Relaxed surfaces of Zn32S31 (P-43m)

Miller indices refer to the conventional cell with roughly a = 10.7 Å. A slab's termination, or an adsorbate's site, needn't be the most stable one. Unless it was free, the lattice is the bulk crystal's, which may come from another functional.

A (110) slab (62 S and 64 Zn atoms), relaxed in r2SCAN with the first 62 atoms held:
126
Lattice="10.712 0 0 0 15.149 0 0 0 27.4897" pbc="T T F"
Zn 3.988 5.694 10.728
Zn 9.376 5.688 10.745
S 5.356 7.575 10.746
Zn 3.988 9.455 10.728
Zn 9.376 9.461 10.745
S 0.012 0 10.849
S 5.356 0 10.769
Zn 3.988 1.881 10.786
Zn 9.376 1.886 10.769
S 0 3.787 10.757
S 5.356 3.787 10.757
S 0 11.362 10.757
S 5.356 11.362 10.757
Zn 3.988 13.268 10.786
Zn 9.376 13.263 10.769
S 2.67 5.675 12.645
S 8.042 5.675 12.645
Zn 1.328 7.575 12.609
Zn 6.697 7.575 12.648
S 2.67 9.474 12.645
S 8.042 9.474 12.645
Zn 6.709 0 12.655
S 2.613 1.839 12.688
S 8.099 1.856 12.706
Zn 1.336 3.775 12.658
Zn 6.724 3.758 12.664
Zn 1.336 11.374 12.658
Zn 6.724 11.391 12.664
S 2.613 13.31 12.688
S 8.099 13.293 12.706
Zn 1.131 0 12.945
S 5.356 0 14.545
Zn 9.581 1.599 14.545
Zn 4.003 1.889 14.545
S 10.7 3.695 14.545
S 5.356 3.776 14.545
Zn 9.384 5.639 14.545
Zn 4.015 5.678 14.545
S 0 7.575 14.545
S 5.356 7.575 14.545
Zn 4.015 9.471 14.545
Zn 9.384 9.51 14.545
S 5.356 11.373 14.545
S 10.7 11.454 14.545
Zn 4.003 13.26 14.545
Zn 9.581 13.55 14.545
Zn 1.131 0 16.144
Zn 6.709 0 16.434
S 2.613 1.839 16.401
S 8.099 1.856 16.383
Zn 1.336 3.775 16.431
Zn 6.724 3.758 16.425
S 2.67 5.675 16.444
S 8.042 5.675 16.444
Zn 6.697 7.575 16.441
S 2.67 9.474 16.444
S 8.042 9.474 16.444
Zn 1.336 11.374 16.431
Zn 6.724 11.391 16.425
S 2.613 13.31 16.401
S 8.099 13.293 16.383
Zn 1.328 7.575 16.48
S 5.426 0 6.832
S 5.429 3.787 6.824
S 5.444 7.575 6.799
S 5.429 11.362 6.824
S 0.05 0 6.886
S 0.048 4 6.851
S 0.048 11.149 6.851
Zn 4.357 1.895 7.387
Zn 9.76 2.006 7.353
Zn 4.366 5.688 7.351
Zn 4.366 9.461 7.351
Zn 9.76 13.143 7.353
Zn 4.357 13.254 7.387
Zn 9.977 6.095 7.544
Zn 9.977 9.054 7.544
Zn 1.148 7.575 8.636
Zn 1.289 0 8.843
Zn 6.68 0 8.78
Zn 1.301 3.816 8.779
Zn 6.692 3.81 8.768
S 2.621 5.74 8.816
S 8.057 5.721 8.822
Zn 6.661 7.575 8.783
S 2.621 9.409 8.816
S 8.057 9.428 8.822
Zn 1.301 11.333 8.779
Zn 6.692 11.339 8.768
S 2.638 1.907 8.876
S 8.035 1.907 8.86
S 2.638 13.242 8.876
S 8.035 13.242 8.86
S 0.012 7.575 10.729
S 10.676 0 18.193
S 5.332 0 18.313
S 5.326 3.752 18.301
S 10.685 3.788 18.333
S 5.328 7.575 18.329
S 5.326 11.397 18.301
S 10.685 11.361 18.333
Zn 3.937 1.866 18.383
Zn 9.326 1.889 18.398
Zn 3.986 5.665 18.414
Zn 9.326 5.676 18.438
S 10.685 7.575 18.371
Zn 3.986 9.484 18.414
Zn 9.326 9.473 18.438
Zn 3.937 13.283 18.383
Zn 9.326 13.26 18.398
Zn 1.653 0 19.718
Zn 7.032 0 19.82
Zn 1.68 3.789 19.829
Zn 7.02 3.774 19.821
Zn 7.022 7.575 19.844
Zn 1.68 11.36 19.829
Zn 7.02 11.376 19.821
Zn 1.703 7.575 19.852
S 2.724 1.872 20.351
S 8.113 1.888 20.367
S 2.771 5.671 20.386
S 8.08 5.671 20.39
S 2.771 9.478 20.386
S 8.08 9.478 20.39
S 2.724 13.277 20.351
S 8.113 13.261 20.367

A (110) slab (62 S and 64 Zn atoms), relaxed in r2SCAN with the first 62 atoms held:
126
Lattice="10.712 0 0 0 15.149 0 0 0 27.3292" pbc="T T F"
S 8.099 5.718 10.744
S 8.099 9.431 10.744
Zn 1.328 0 10.84
Zn 6.697 0 10.802
S 2.67 1.899 10.805
S 8.042 1.9 10.804
Zn 1.336 3.799 10.791
Zn 6.724 3.816 10.786
S 2.613 5.736 10.761
Zn 6.709 7.575 10.794
S 2.613 9.413 10.761
Zn 1.336 11.35 10.791
Zn 6.724 11.333 10.786
S 2.67 13.25 10.805
S 8.042 13.249 10.804
S 0.012 7.575 12.6
S 5.356 0 12.704
Zn 3.988 1.881 12.721
Zn 9.376 1.886 12.704
S 0 3.787 12.692
S 5.356 3.787 12.692
Zn 3.988 5.694 12.664
Zn 9.376 5.688 12.681
S 5.356 7.575 12.681
Zn 3.988 9.455 12.664
Zn 9.376 9.461 12.681
S 0 11.362 12.692
S 5.356 11.362 12.692
Zn 3.988 13.268 12.721
Zn 9.376 13.263 12.704
S 0.012 0 12.785
Zn 1.328 7.575 14.545
Zn 6.709 0 14.59
S 2.613 1.839 14.624
S 8.099 1.856 14.641
Zn 1.336 3.775 14.593
Zn 6.724 3.758 14.599
S 2.67 5.675 14.58
S 8.042 5.675 14.58
Zn 6.697 7.575 14.583
S 2.67 9.474 14.58
S 8.042 9.474 14.58
Zn 1.336 11.374 14.593
Zn 6.724 11.391 14.599
S 2.613 13.31 14.624
S 8.099 13.293 14.641
Zn 1.131 0 14.88
S 5.356 0 16.48
Zn 9.581 1.599 16.48
Zn 4.003 1.889 16.48
S 10.7 3.695 16.48
S 5.356 3.776 16.48
Zn 9.384 5.639 16.48
Zn 4.015 5.678 16.48
S 0 7.575 16.48
S 5.356 7.575 16.48
Zn 4.015 9.471 16.48
Zn 9.384 9.51 16.48
S 5.356 11.373 16.48
S 10.7 11.454 16.48
Zn 4.003 13.26 16.48
Zn 9.581 13.55 16.48
S 2.741 1.916 6.874
S 8.118 1.907 6.867
S 8.264 5.736 6.922
S 8.264 9.413 6.922
S 2.741 13.233 6.874
S 8.118 13.242 6.867
S 2.41 5.866 7.026
S 2.41 9.283 7.026
Zn 1.691 0 7.427
Zn 7.049 0 7.41
Zn 1.661 3.801 7.425
Zn 7.091 7.575 7.447
Zn 1.661 11.348 7.425
Zn 7.138 3.846 7.459
Zn 7.138 11.303 7.459
Zn 1.111 7.575 7.975
Zn 3.997 1.921 8.824
Zn 9.338 1.91 8.829
Zn 3.912 5.723 8.768
Zn 9.559 5.905 8.849
Zn 9.559 9.244 8.849
Zn 3.912 9.426 8.768
Zn 3.997 13.228 8.824
Zn 9.338 13.239 8.829
S 5.333 0 8.905
S 10.69 0 8.933
S 5.338 3.846 8.875
S 10.666 3.829 8.936
S 5.337 7.575 8.878
S 5.338 11.303 8.875
S 10.666 11.32 8.936
Zn 1.163 7.575 10.607
S 8.075 1.854 18.317
S 8.075 13.295 18.317
S 2.646 1.898 18.39
Zn 6.704 3.753 18.42
S 2.658 5.672 18.381
S 8.026 5.674 18.375
S 2.658 9.477 18.381
S 8.026 9.475 18.375
Zn 6.704 11.396 18.42
S 2.646 13.251 18.39
Zn 6.675 0 18.453
Zn 1.269 3.797 18.452
Zn 1.306 7.575 18.458
Zn 6.668 7.575 18.451
Zn 1.269 11.352 18.452
Zn 1.4 0 18.664
Zn 4.385 1.895 19.871
Zn 9.704 1.916 19.877
Zn 4.385 5.672 19.863
Zn 9.72 5.683 19.887
Zn 4.385 9.477 19.863
Zn 9.72 9.466 19.887
Zn 9.704 13.233 19.877
Zn 4.385 13.254 19.871
S 5.448 0 20.421
S 0.081 3.789 20.445
S 5.476 3.778 20.394
S 0.086 7.575 20.431
S 5.443 7.575 20.419
S 0.081 11.36 20.445
S 5.476 11.371 20.394
S 0.031 0 20.466
